Relaxed structures from a DFT study of C on O's site in a stack of amorphous HfO2 between TiN(001) electrodes with 5.2 more O per nm²

They can include metastable forms and reference structures, such as a clean host or a free molecule. Learned potentials proposed many of the starting structures, and made any amorphous part.

A periodic cell (CHf53N65O117Ti65), relaxed in r2SCAN:
301
Lattice="10.79 0 0 0 10.79 0 0.7237 -0.3621 28.615" pbc="T T T"
N 2.089 10.206 0.027
Ti 4.34 10.673 0.038
N 3.888 1.912 0.124
Ti 10.07 3.125 0.05
N 9.682 5.212 0.083
N 3.005 6.061 0.114
N 7.198 6.878 0.13
Ti 2.484 8.162 0.06
N 8.843 9.353 0.135
N 6.339 0.251 0.205
N 10.445 1.077 0.22
N 7.977 2.726 0.216
N 1.355 3.54 0.189
N 5.536 4.409 0.185
N 0.509 7.718 0.163
N 4.754 8.573 0.169
Ti 6.378 0.266 2.237
N 8.406 0.649 2.214
Ti 10.436 1.027 2.237
N 1.765 1.48 2.18
Ti 3.893 1.911 2.225
N 5.927 2.313 2.212
Ti 7.961 2.716 2.232
N 10.064 3.143 2.194
Ti 1.37 3.539 2.25
N 3.438 3.975 2.174
Ti 5.521 4.374 2.226
N 7.594 4.806 2.192
Ti 9.656 5.236 2.244
N 0.939 5.634 2.189
Ti 3.009 6.045 2.223
N 5.1 6.474 2.189
Ti 7.201 6.881 2.239
N 9.239 7.293 2.195
Ti 0.478 7.741 2.223
N 2.59 8.14 2.165
Ti 4.705 8.555 2.206
N 6.769 8.96 2.194
Ti 8.853 9.372 2.224
N 0.096 9.788 2.246
Ti 2.114 10.211 2.21
N 4.253 10.621 2.174
Ti 1.763 1.478 4.31
N 3.842 1.897 4.333
N 7.989 2.723 4.349
Ti 10.062 3.134 4.314
N 1.353 3.557 4.346
Ti 3.433 3.963 4.309
N 5.504 4.38 4.331
Ti 7.583 4.794 4.335
N 9.653 5.219 4.329
Ti 0.932 5.631 4.316
N 3.011 6.046 4.313
Ti 5.087 6.463 4.336
N 7.166 6.88 4.317
N 0.517 7.713 4.335
Ti 2.6 8.135 4.316
N 4.67 8.545 4.317
Ti 6.742 8.963 4.337
N 8.818 9.373 4.342
N 2.177 10.204 4.318
Ti 4.25 10.621 4.293
N 6.331 0.24 4.354
Ti 8.403 0.655 4.368
N 10.476 1.068 4.352
Ti 5.921 2.304 4.356
Ti 9.238 7.3 4.357
Ti 10.885 9.796 4.38
Ti 1.356 3.542 6.437
Ti 5.502 4.332 6.427
Ti 9.662 5.191 6.433
Ti 2.987 6.011 6.408
N 5.082 6.452 6.441
Ti 7.174 6.882 6.405
Ti 0.513 7.717 6.441
Ti 4.665 8.578 6.416
Ti 2.204 10.233 6.44
N 4.251 10.617 6.439
Ti 6.298 0.242 6.476
N 8.398 0.654 6.502
Ti 10.486 1.093 6.457
N 1.762 1.489 6.478
Ti 3.828 1.888 6.465
N 5.911 2.297 6.493
Ti 7.998 2.705 6.46
N 10.068 3.14 6.465
N 3.425 3.958 6.463
N 7.576 4.794 6.469
N 0.93 5.628 6.467
N 9.234 7.303 6.49
N 2.59 8.127 6.463
N 6.728 8.957 6.492
Ti 8.781 9.397 6.456
N 10.893 9.794 6.503
N 2.985 6.008 8.445
N 10.507 1.086 8.526
N 3.807 1.899 8.503
N 7.976 2.729 8.51
N 5.533 4.341 8.511
N 9.625 5.221 8.473
Ti 5.095 6.411 8.522
N 7.161 6.869 8.453
N 0.526 7.737 8.543
N 4.631 8.532 8.513
N 2.195 10.22 8.5
N 6.305 0.225 8.579
N 1.363 3.555 8.553
Ti 2.636 8.12 8.618
N 8.776 9.373 8.553
Ti 7.615 4.808 8.691
Ti 0.941 5.611 8.725
Ti 9.18 7.335 8.655
Ti 10.921 9.825 8.657
Ti 8.404 0.646 8.831
Ti 5.923 2.293 8.809
Ti 6.649 8.917 8.784
Ti 1.743 1.506 8.86
Ti 10.051 3.141 8.886
Ti 3.4 3.954 8.861
Ti 4.209 -0.102 9.024
O 5.033 6.123 10.346
O 0.655 5.764 10.492
O 2.632 7.956 10.492
O 11.038 9.777 10.519
O 8.606 0.825 10.562
O 5.686 2.407 10.588
O 9.944 3.391 10.597
O 3.65 3.815 10.643
O 7.62 4.895 10.573
O 9.308 7.342 10.558
O 6.38 8.531 10.587
O 4.114 0.211 10.72
O 1.794 1.453 10.729
Hf 5.75 4.383 11.312
Hf 0.622 7.819 11.273
Hf 9.612 5.2 11.617
Hf 4.343 7.558 11.606
Hf 7.923 8.43 11.925
Hf 3.678 1.996 11.983
Hf 0.911 0.167 12.104
O 7.34 10.387 12.393
Hf 8.372 1.364 12.479
O 7.224 2.96 12.543
O 5.466 6.075 12.709
O 10.885 6.527 12.703
O 9.735 8.883 12.664
O 1.564 9.091 12.651
O 8.285 6.471 12.821
O 2.947 6.763 12.839
O 10.362 1.341 13.01
O 4.776 3.64 13.001
O 4.476 8.994 12.961
O 2.338 3.389 13.095
O 2.469 0.807 13.187
O 9.968 4.126 13.204
O 4.914 1.151 13.547
O 6.928 8.28 13.699
Hf 3.316 5.109 13.924
Hf 6.024 10.126 13.98
Hf 9.736 7.425 14.129
Hf 0.619 3.227 14.205
Hf 2.775 8.602 14.251
O 7.431 1.108 14.436
Hf 6.206 2.815 14.4
Hf 6.614 6.292 14.389
O 7.373 4.467 14.698
O 1.552 4.898 15.003
O 0.77 7.769 14.996
Hf 3.202 0.945 15.225
O 4.885 5.176 15.213
O 4.316 9.865 15.221
O 1.81 10.082 15.274
O 3.167 6.955 15.444
O 9.204 8.896 15.422
O 8.523 6.473 15.554
O 1.592 2.053 15.684
O 4.669 2.418 15.84
O 10.011 0.622 15.915
O 10.065 3.256 15.87
O 6.77 9.893 15.961
O 6.129 7.307 16.128
Hf 10.93 9.501 16.309
O 7.298 2.725 16.42
Hf 8.651 4.514 16.389
Hf 8.098 0.671 16.489
Hf 1.349 6.424 16.536
Hf 4.535 6.396 17.04
Hf 7.853 8.187 16.976
O 3.499 0.425 17.203
O 10.461 5.476 17.163
Hf 10.935 1.924 17.281
Hf 5.019 9.797 17.26
Hf 5.602 2.787 17.621
O 0.523 7.944 17.56
O 3.924 8.239 17.625
O 9.037 9.698 17.736
O 0.798 -0.011 17.846
O 6.321 0.801 17.808
O 5.75 4.788 17.829
O 2.732 5.785 17.873
O 8.168 6.719 18.282
C 9.095 1.427 18.402
O 8.387 4.377 18.374
O 6.452 8.85 18.429
O 1.658 2.187 18.656
Hf 2.61 0.412 19.037
Hf 9.99 6.008 19.076
O 4.501 2.052 19.211
O 4.968 6.546 19.348
O 4.545 10.254 19.429
Hf 10.127 10.395 19.375
O 10.697 3.985 19.478
O 8.352 0.839 19.591
Hf 6.883 5.511 19.553
O 6.736 2.945 19.675
Hf 6.198 0.735 19.87
Hf 8.903 3.003 19.929
Hf 2.986 6.136 19.997
O 1.007 6.53 20.004
O 9.747 8.132 19.959
O 1.313 9.883 20.016
O 2.982 4.128 20.116
Hf 5.324 8.423 20.266
O 10.565 1.519 20.594
Hf 1.309 2.955 20.606
O 7.174 7.337 20.567
O 8.724 5.162 20.666
O 3.125 8.049 20.788
O 2.643 1.307 20.87
Hf 4.545 3.134 20.979
Hf 0.842 8.277 21.095
O 6.581 9.91 21.147
O 5.713 4.762 21.356
O 9.991 9.894 21.507
O 5.537 1.504 21.696
Hf 8.547 8.276 21.715
O 8.863 2.837 22.027
O 0.61 4.302 22.065
O 3.032 5.951 22.124
O 10.121 7.131 22.244
O 5.317 7.517 22.168
Hf 9.704 1.008 22.437
O 4.039 10.023 22.429
O 3.085 3.033 22.503
Hf 9.547 5.047 22.678
Hf 2.835 0.829 22.869
O 0.789 1.437 23.049
O 1.494 8.47 23.032
O 8.135 10.463 23.031
Hf 5.968 -0.015 23.101
O 7.868 6.313 23.08
Hf 3.549 7.901 23.07
Hf 6.02 5.728 23.16
Hf 2.097 4.741 23.45
O 4.302 1.234 24.196
O 10.973 5.753 24.219
O 6.805 1.401 24.349
O 6.55 3.993 24.285
O 9.357 3.958 24.41
O 3.991 4.526 24.395
O 9.655 8.83 24.535
O 6.55 9.362 24.512
O 1.947 -0.002 24.57
O 9.518 1.218 24.593
O 2.469 6.625 24.595
O 5.034 6.836 24.557
Hf 11.272 7.741 24.695
O 3.989 9.059 24.723
O 1.289 3.394 24.865
Hf 5.03 2.885 25.056
Hf 0.712 1.518 25.234
Hf 8.375 10.179 25.162
Hf 8.03 2.687 25.281
Hf 10.565 4.658 25.981
Hf 5.586 8.309 25.956
Hf 3.704 5.777 26.061
Hf 2.951 9.933 26.13
O 1.223 8.835 26.335
O 6.322 2.608 26.585
O 10.191 6.693 26.573
O 8.075 0.97 26.735
O 4.082 3.769 26.739
O 8.533 4.27 26.737
O 7.527 8.79 26.727
O 10.186 -0.272 26.75
O 2.24 1.053 26.764
O 10.638 2.691 26.791
O 1.729 5.265 26.764
O 5.695 6.262 26.797
O 3.6 7.793 26.831
O 4.939 10.16 26.803
Ti 11.336 9.537 28.04
Ti 9.113 0.374 28.236
Ti 6.731 1.918 28.241
Ti 10.009 6.882 28.372
Ti 8.29 4.444 28.525
Ti 2.445 1.146 28.607
Ti 4.182 3.574 28.577
Ti 1.686 5.237 28.61
Ti 5.876 6.112 28.59
Ti 7.53 8.6 28.557

A periodic cell (CHf53N65O117Ti65, net moment 1 μB), relaxed in r2SCAN:
301
Lattice="10.79 0 0 0 10.79 0 0.7237 -0.3621 28.615" pbc="T T T"
Ti 1.693 1.488 0.008
Ti 3.384 3.93 0.008
Ti 0.915 5.577 0.006
Ti 5.121 6.447 0.003
N 2.051 10.19 0.006
N 3.81 1.894 0.14
Ti 10.008 3.074 0.068
N 9.645 5.189 0.052
N 2.965 6.048 0.095
N 7.165 6.859 0.135
Ti 2.453 8.144 0.069
Ti 4.323 10.668 0.052
N 6.312 0.247 0.187
N 10.385 1.039 0.196
N 7.929 2.689 0.17
N 1.301 3.523 0.175
N 5.489 4.41 0.207
N 0.466 7.711 0.155
N 4.728 8.56 0.163
N 8.796 9.32 0.162
Ti 6.344 0.239 2.24
N 8.364 0.625 2.23
Ti 10.386 1.005 2.23
N 1.714 1.459 2.179
Ti 3.829 1.887 2.239
N 5.878 2.299 2.181
Ti 7.927 2.693 2.221
N 10.015 3.115 2.173
Ti 1.309 3.521 2.246
N 3.386 3.959 2.181
Ti 5.483 4.374 2.244
N 7.552 4.784 2.183
Ti 9.61 5.211 2.236
N 0.894 5.616 2.18
Ti 2.962 6.036 2.223
N 5.058 6.459 2.193
Ti 7.16 6.859 2.246
N 9.199 7.271 2.196
Ti 0.439 7.72 2.221
N 2.548 8.122 2.164
Ti 4.662 8.54 2.205
N 6.73 8.94 2.201
Ti 8.811 9.352 2.229
N 10.843 9.766 2.244
Ti 2.074 10.183 2.203
N 4.213 10.603 2.174
N 10.427 1.045 4.345
Ti 1.716 1.455 4.32
N 3.795 1.875 4.336
Ti 5.87 2.287 4.345
N 7.943 2.702 4.341
Ti 10.014 3.113 4.299
N 1.304 3.535 4.34
Ti 3.383 3.943 4.305
N 5.458 4.361 4.336
Ti 7.542 4.777 4.331
N 9.607 5.198 4.328
Ti 0.883 5.612 4.316
N 2.964 6.026 4.314
Ti 5.042 6.444 4.348
N 7.123 6.857 4.323
N 0.473 7.691 4.334
Ti 2.554 8.114 4.312
N 4.628 8.524 4.316
Ti 6.702 8.939 4.347
N 8.774 9.35 4.347
N 2.132 10.181 4.314
Ti 4.209 10.598 4.295
N 6.286 0.218 4.352
Ti 8.357 0.629 4.375
Ti 9.195 7.279 4.366
Ti 10.837 9.771 4.39
Ti 10.427 1.068 6.447
Ti 3.791 1.862 6.449
Ti 1.3 3.532 6.426
Ti 5.46 4.315 6.425
Ti 9.606 5.167 6.435
Ti 2.94 5.993 6.408
N 5.036 6.428 6.445
Ti 7.127 6.856 6.414
Ti 0.471 7.69 6.444
Ti 4.62 8.548 6.418
Ti 2.158 10.194 6.435
Ti 6.258 0.219 6.467
N 8.349 0.631 6.513
N 1.714 1.465 6.493
N 5.866 2.275 6.497
Ti 7.946 2.69 6.456
N 10.017 3.119 6.463
N 3.376 3.935 6.471
N 7.529 4.772 6.475
N 0.878 5.607 6.469
N 9.188 7.28 6.502
N 2.545 8.101 6.465
N 6.683 8.931 6.51
Ti 8.736 9.37 6.462
N 10.845 9.769 6.506
N 4.207 10.591 6.453
N 2.928 5.981 8.443
N 10.452 1.066 8.525
N 3.77 1.86 8.497
N 7.922 2.712 8.506
N 1.307 3.532 8.543
N 5.486 4.316 8.545
N 9.575 5.201 8.485
Ti 5.047 6.383 8.498
N 7.109 6.845 8.473
N 4.591 8.51 8.538
N 2.156 10.182 8.49
N 6.262 0.196 8.577
Ti 9.135 7.312 8.639
N 0.486 7.715 8.575
Ti 2.587 8.098 8.6
N 8.734 9.352 8.575
Ti 10.863 9.797 8.618
Ti 1.703 1.471 8.717
Ti 7.564 4.787 8.698
Ti 0.894 5.59 8.705
Ti 8.358 0.626 8.79
Ti 5.872 2.267 8.777
Ti 3.334 3.932 8.803
Ti 6.611 8.889 8.762
Ti 10.009 3.112 8.864
Ti 4.177 10.632 8.943
O 4.907 6.095 10.359
O 0.604 5.756 10.502
O 2.613 7.931 10.519
O 10.998 9.765 10.526
O 8.543 0.862 10.557
O 5.609 2.355 10.609
O 9.887 3.362 10.593
O 3.562 3.736 10.616
O 7.557 4.885 10.598
O 9.281 7.329 10.598
O 4.107 0.11 10.703
O 1.813 1.399 10.688
O 6.345 8.492 10.653
Hf 0.609 7.806 11.24
Hf 5.644 4.389 11.275
Hf 9.598 5.18 11.576
Hf 4.377 7.608 11.551
Hf 3.685 1.879 11.685
Hf 7.93 8.428 11.929
Hf 0.887 0.168 12.04
Hf 8.296 1.455 12.405
O 7.372 10.43 12.443
O 7.074 3.026 12.544
O 1.61 9.181 12.64
O 5.557 6.065 12.692
O 10.925 6.515 12.739
O 9.757 8.886 12.694
O 8.326 6.484 12.887
O 3.019 6.867 12.934
O 4.491 9.064 12.949
O 10.282 1.293 13.018
O 4.549 3.636 12.993
O 1.94 3.925 13.129
O 9.856 4.014 13.141
O 2.281 1.22 13.203
O 4.826 1.133 13.547
O 6.923 8.299 13.712
Hf 0.511 2.97 13.993
Hf 6.011 10.151 13.967
Hf 3.17 5.194 14.067
Hf 9.83 7.453 14.128
Hf 2.844 8.64 14.209
Hf 5.998 2.948 14.292
Hf 6.691 6.295 14.342
O 7.363 1.204 14.487
O 7.353 4.417 14.842
O 0.853 7.84 15.048
Hf 3.25 1.009 15.173
O 4.916 5.115 15.217
O 4.316 9.87 15.246
O 1.809 10.237 15.171
O 9.266 9.013 15.445
O 3.28 7.045 15.489
O 1.788 4.937 15.592
O 8.655 6.506 15.582
O 1.827 2.344 15.685
O 10.254 3.565 15.754
O 4.849 2.336 15.937
O 6.767 9.899 15.951
O 10.092 0.943 16.096
O 6.247 7.276 16.141
Hf 10.984 9.65 16.239
Hf 8.02 0.701 16.419
Hf 8.714 4.562 16.392
O 7.642 2.685 16.71
Hf 1.573 6.717 16.72
Hf 4.679 6.336 17.047
Hf 7.907 8.216 17.017
O 3.481 0.392 17.187
Hf 1.009 3.488 17.23
C 10.627 1.436 17.285
Hf 5.02 9.777 17.289
O 10.789 5.538 17.377
O 3.966 8.175 17.639
O 0.653 8.31 17.576
Hf 5.814 2.79 17.694
O 8.964 9.97 17.715
O 0.556 0.351 17.824
O 6.471 0.763 17.844
O 5.963 4.8 17.826
O 2.894 5.693 17.928
O 8.302 6.71 18.283
O 8.65 4.361 18.396
O 6.503 8.806 18.426
O 1.974 2.37 18.631
Hf 2.675 0.507 19.018
O 4.67 2.097 19.234
Hf 10.046 6.013 19.246
O 10.901 3.94 19.408
O 5.079 6.511 19.38
O 4.603 10.261 19.397
Hf 10.08 10.337 19.446
O 6.963 2.918 19.616
Hf 6.987 5.484 19.616
O 1.351 9.917 19.835
Hf 6.338 0.708 19.946
Hf 9.045 2.889 19.89
O 1.148 6.614 19.872
O 9.823 8.267 19.871
O 8.417 0.759 20.051
Hf 3.108 6.126 20.05
O 3.052 4.13 20.178
Hf 5.391 8.421 20.305
O 10.679 1.488 20.371
O 7.311 7.305 20.619
Hf 1.421 2.899 20.744
O 8.793 5.032 20.673
O 3.197 8.081 20.785
O 2.805 1.304 20.866
Hf 4.59 3.119 21.038
Hf 0.971 8.323 21.048
O 6.557 9.869 21.202
O 5.817 4.717 21.376
O 10.185 9.839 21.584
O 5.66 1.524 21.702
O 9.059 2.86 21.93
O 10.204 6.963 21.941
Hf 8.654 8.204 21.884
O 0.689 4.32 22.048
O 3.095 5.954 22.135
O 5.364 7.483 22.16
Hf 9.737 0.948 22.378
O 3.099 3.031 22.495
O 4.097 10.032 22.451
Hf 9.61 4.946 22.696
O 0.86 1.48 22.838
Hf 2.909 0.819 22.901
O 1.528 8.392 23.007
O 8.19 10.407 23.009
O 7.978 6.334 23.082
Hf 3.607 7.896 23.104
Hf 6.027 0.003 23.157
Hf 6.107 5.719 23.215
Hf 2.151 4.762 23.491
O 4.382 1.266 24.199
O 10.976 5.73 24.201
O 6.888 1.504 24.289
O 9.646 8.605 24.277
O 9.41 3.845 24.404
O 6.601 4.068 24.357
O 4.017 4.498 24.419
O 1.958 0.018 24.527
O 9.644 1.092 24.493
O 5.069 6.837 24.549
O 6.579 9.377 24.538
O 2.496 6.604 24.601
O 3.993 9.058 24.735
O 1.334 3.388 24.835
Hf 11.34 7.687 24.774
Hf 5.146 2.897 25.121
Hf 8.489 10.021 25.143
Hf 0.758 1.551 25.216
Hf 8.154 2.56 25.424
Hf 10.552 4.653 25.999
Hf 5.587 8.298 26.003
Hf 3.719 5.745 26.116
Hf 2.949 9.936 26.154
O 1.269 8.799 26.316
O 10.203 6.7 26.545
O 8.195 0.777 26.562
O 2.203 1.043 26.746
O 6.408 2.49 26.67
O 10.544 2.637 26.715
O 8.521 4.298 26.712
O 1.716 5.236 26.748
O 7.549 8.712 26.716
O 10.186 10.302 26.729
O 4.137 3.745 26.756
O 5.687 6.244 26.805
O 3.606 7.774 26.829
O 4.928 10.147 26.805
Ti 11.319 9.486 28.083
Ti 9.056 0.31 28.177
Ti 9.973 6.873 28.382
Ti 6.605 1.993 28.471
Ti 8.264 4.441 28.516
Ti 7.505 8.566 28.58

A periodic cell (CHf53N65O117Ti65), relaxed in r2SCAN:
301
Lattice="10.79 0 0 0 10.79 0 0.7237 -0.3621 28.615" pbc="T T T"
Ti 3.411 3.956 0.015
Ti 5.153 6.471 0.004
N 2.072 10.205 0.012
Ti 4.343 10.682 0.04
N 3.84 1.914 0.143
Ti 10.051 3.111 0.076
N 9.666 5.212 0.068
N 2.986 6.064 0.105
N 7.194 6.885 0.133
Ti 2.467 8.152 0.068
N 8.834 9.37 0.128
N 6.331 0.273 0.191
N 10.429 1.085 0.219
N 7.958 2.716 0.19
N 1.332 3.544 0.186
N 5.516 4.431 0.207
N 0.495 7.713 0.162
N 4.755 8.581 0.162
Ti 6.372 0.268 2.237
N 8.395 0.657 2.234
Ti 10.422 1.036 2.238
N 1.748 1.486 2.183
Ti 3.86 1.912 2.239
N 5.908 2.325 2.187
Ti 7.957 2.72 2.23
N 10.046 3.148 2.189
N 3.418 3.986 2.184
Ti 5.512 4.4 2.247
N 7.581 4.813 2.191
Ti 9.639 5.242 2.245
N 0.922 5.642 2.188
Ti 2.988 6.06 2.228
N 5.088 6.486 2.193
Ti 7.193 6.892 2.243
N 9.227 7.304 2.193
Ti 0.464 7.746 2.224
N 2.577 8.148 2.164
Ti 4.692 8.567 2.203
N 6.761 8.971 2.196
Ti 8.843 9.388 2.224
N 0.083 9.795 2.244
Ti 2.102 10.212 2.205
N 4.241 10.629 2.17
Ti 1.343 3.549 2.256
Ti 1.75 1.488 4.318
N 3.827 1.909 4.34
Ti 5.903 2.318 4.347
N 7.975 2.735 4.348
Ti 10.047 3.146 4.311
N 1.337 3.568 4.349
Ti 3.416 3.975 4.308
N 5.49 4.393 4.338
Ti 7.572 4.808 4.338
N 9.639 5.232 4.333
Ti 0.915 5.645 4.321
N 2.996 6.059 4.316
Ti 5.073 6.478 4.345
N 7.154 6.892 4.321
N 0.504 7.725 4.335
Ti 2.584 8.149 4.317
N 4.659 8.558 4.313
Ti 6.732 8.975 4.346
N 8.805 9.386 4.343
N 2.164 10.216 4.316
Ti 4.239 10.632 4.292
N 6.317 0.252 4.354
Ti 8.39 0.664 4.375
N 10.461 1.079 4.353
Ti 9.226 7.315 4.364
Ti 10.869 9.807 4.387
Ti 1.341 3.561 6.435
Ti 5.492 4.346 6.426
Ti 9.646 5.202 6.437
Ti 2.975 6.025 6.407
N 5.069 6.466 6.443
Ti 7.159 6.894 6.41
Ti 0.502 7.733 6.444
Ti 4.65 8.595 6.415
Ti 2.194 10.25 6.438
N 4.24 10.633 6.44
Ti 6.283 0.261 6.473
N 8.383 0.669 6.513
Ti 10.47 1.11 6.456
N 1.75 1.506 6.491
Ti 3.821 1.9 6.46
N 5.9 2.311 6.497
Ti 7.982 2.719 6.462
N 10.053 3.156 6.468
N 3.412 3.972 6.472
N 7.563 4.808 6.479
N 0.914 5.645 6.473
N 9.22 7.32 6.496
N 2.577 8.143 6.462
N 6.713 8.972 6.506
Ti 8.766 9.415 6.46
N 10.88 9.811 6.506
N 2.968 6.026 8.445
N 10.495 1.109 8.527
N 3.802 1.912 8.509
N 7.963 2.742 8.517
N 5.523 4.358 8.534
N 9.611 5.243 8.486
Ti 5.081 6.421 8.5
N 7.143 6.884 8.465
N 4.617 8.555 8.521
N 2.19 10.24 8.5
N 6.292 0.239 8.592
N 1.352 3.575 8.552
Ti 9.163 7.359 8.632
N 0.517 7.762 8.562
Ti 2.628 8.148 8.582
N 8.764 9.391 8.561
Ti 10.906 9.847 8.632
Ti 7.601 4.826 8.681
Ti 0.936 5.633 8.704
Ti 8.396 0.659 8.815
Ti 1.736 1.525 8.811
Ti 5.915 2.308 8.814
Ti 3.383 3.971 8.835
Ti 6.624 8.933 8.751
Ti 10.042 3.157 8.879
Ti 4.197 -0.078 9.031
O 4.977 6.142 10.357
O 0.655 5.806 10.495
O 2.635 7.999 10.493
O 11.037 9.818 10.521
O 8.637 0.816 10.57
O 5.684 2.431 10.614
O 9.946 3.424 10.593
O 3.643 3.825 10.638
O 7.597 4.91 10.596
O 9.295 7.374 10.571
O 6.321 8.519 10.613
O 4.099 0.235 10.747
O 1.813 1.491 10.737
Hf 0.64 7.868 11.219
Hf 5.708 4.429 11.265
Hf 9.624 5.258 11.547
Hf 4.358 7.64 11.547
Hf 3.676 2.032 11.924
Hf 7.893 8.432 11.897
Hf 0.922 0.216 12.074
O 7.251 10.383 12.375
Hf 8.378 1.28 12.469
O 7.279 2.869 12.605
O 1.57 9.172 12.647
O 5.446 6.1 12.727
O 10.88 6.634 12.691
O 9.665 8.997 12.677
O 8.288 6.496 12.83
O 2.963 6.857 12.86
O 2.33 3.547 13.006
O 4.811 3.636 13.005
O 4.48 9.04 12.974
O 10.38 1.384 13.058
O 10.06 4.21 13.148
O 2.402 0.977 13.255
O 4.889 1.148 13.601
O 6.953 8.287 13.735
Hf 3.322 5.166 13.89
Hf 0.63 3.175 14.049
Hf 6.012 10.11 14.004
Hf 9.743 7.52 14.088
Hf 2.793 8.643 14.224
Hf 6.217 2.773 14.374
Hf 6.637 6.293 14.359
O 7.448 1.019 14.495
O 7.353 4.453 14.744
O 1.592 4.951 15.034
O 0.786 7.846 14.98
O 4.864 5.172 15.231
Hf 3.247 0.978 15.25
O 4.311 9.857 15.265
O 1.804 10.162 15.295
O 3.21 7.033 15.467
O 9.225 9.018 15.456
O 8.643 6.492 15.555
O 10.164 3.369 15.738
O 1.825 2.336 15.758
O 4.811 2.32 15.934
O 6.753 9.855 16.011
O 10.069 0.782 16.128
O 6.197 7.248 16.146
Hf 8.698 4.505 16.331
Hf 10.957 9.537 16.316
Hf 8.078 0.615 16.503
O 7.468 2.651 16.481
Hf 1.434 6.496 16.478
Hf 4.593 6.318 17.048
Hf 7.875 8.143 17.017
O 3.484 0.362 17.245
O 10.728 5.293 17.261
Hf 5.022 9.742 17.311
C 10.42 1.289 17.435
Hf 0.812 3.177 17.357
O 0.474 7.971 17.514
Hf 5.757 2.727 17.692
O 3.967 8.159 17.671
O 5.889 4.736 17.797
O 2.763 5.671 17.818
O 8.91 9.809 17.778
O 0.51 0.189 17.913
O 6.503 0.746 17.923
O 8.243 6.567 18.223
O 8.615 4.202 18.309
O 6.473 8.732 18.447
O 1.903 2.205 18.715
Hf 2.622 0.353 19.07
Hf 10.02 5.926 19.114
O 4.646 2.034 19.266
O 10.861 3.836 19.402
O 4.981 6.399 19.359
O 4.575 10.191 19.428
Hf 10.003 10.346 19.453
O 6.914 2.956 19.637
Hf 6.928 5.359 19.575
Hf 8.997 2.817 19.873
O 1.033 6.51 19.936
O 9.707 8.152 19.908
O 1.275 9.788 19.857
Hf 6.279 0.63 19.997
Hf 3 6.052 20.019
O 8.338 0.729 20.206
O 2.995 4.055 20.157
Hf 5.321 8.312 20.265
O 10.626 1.424 20.408
O 8.803 5.022 20.595
O 7.205 7.197 20.553
Hf 1.379 2.807 20.788
O 3.146 7.994 20.767
O 2.754 1.196 20.892
Hf 4.544 3.064 21.041
Hf 0.855 8.238 21.082
O 6.502 9.753 21.222
O 5.76 4.654 21.386
O 10.093 9.784 21.571
O 5.616 1.468 21.737
Hf 8.544 8.143 21.745
O 9.02 2.857 21.928
O 0.655 4.278 22.051
O 3.031 5.892 22.117
O 10.129 6.982 22.076
O 5.312 7.405 22.157
Hf 9.652 0.913 22.358
O 3.032 2.964 22.487
O 4.028 9.972 22.453
Hf 9.581 4.941 22.668
O 0.799 1.412 22.84
Hf 2.831 0.755 22.92
O 7.897 6.258 23.037
O 1.497 8.365 23.016
O 8.126 10.403 23.018
Hf 3.563 7.847 23.091
Hf 5.948 -0.078 23.172
Hf 6.04 5.657 23.203
Hf 2.107 4.717 23.495
O 4.299 1.202 24.223
O 10.977 5.706 24.204
O 6.802 1.398 24.351
O 9.363 3.874 24.402
O 6.569 3.97 24.36
O 4.003 4.452 24.398
O 9.676 8.701 24.444
O 9.559 1.14 24.483
O 6.567 9.297 24.517
O 1.887 -0.04 24.558
O 2.493 6.576 24.598
O 5.047 6.794 24.566
O 3.991 9.031 24.729
O 1.281 3.328 24.832
Hf 11.314 7.68 24.785
Hf 5.078 2.832 25.132
Hf 8.427 10.072 25.128
Hf 0.685 1.478 25.254
Hf 8.075 2.592 25.355
Hf 10.551 4.626 25.986
Hf 5.588 8.277 26.002
Hf 3.729 5.736 26.093
Hf 2.953 9.918 26.147
O 1.263 8.785 26.348
O 10.209 6.678 26.549
O 8.194 0.825 26.591
O 10.299 -0.3 26.718
O 2.243 1.041 26.748
O 6.373 2.494 26.675
O 8.525 4.271 26.722
O 1.726 5.227 26.746
O 7.544 8.751 26.72
O 10.591 2.651 26.764
O 4.125 3.75 26.761
O 5.702 6.244 26.81
O 3.611 7.767 26.832
O 4.938 10.144 26.796
Ti 11.344 9.547 28.07
Ti 9.089 0.383 28.169
Ti 10.002 6.887 28.373
Ti 6.624 2.003 28.452
Ti 8.289 4.453 28.519
Ti 2.447 1.152 28.609
Ti 1.662 5.237 28.61
Ti 7.531 8.606 28.569
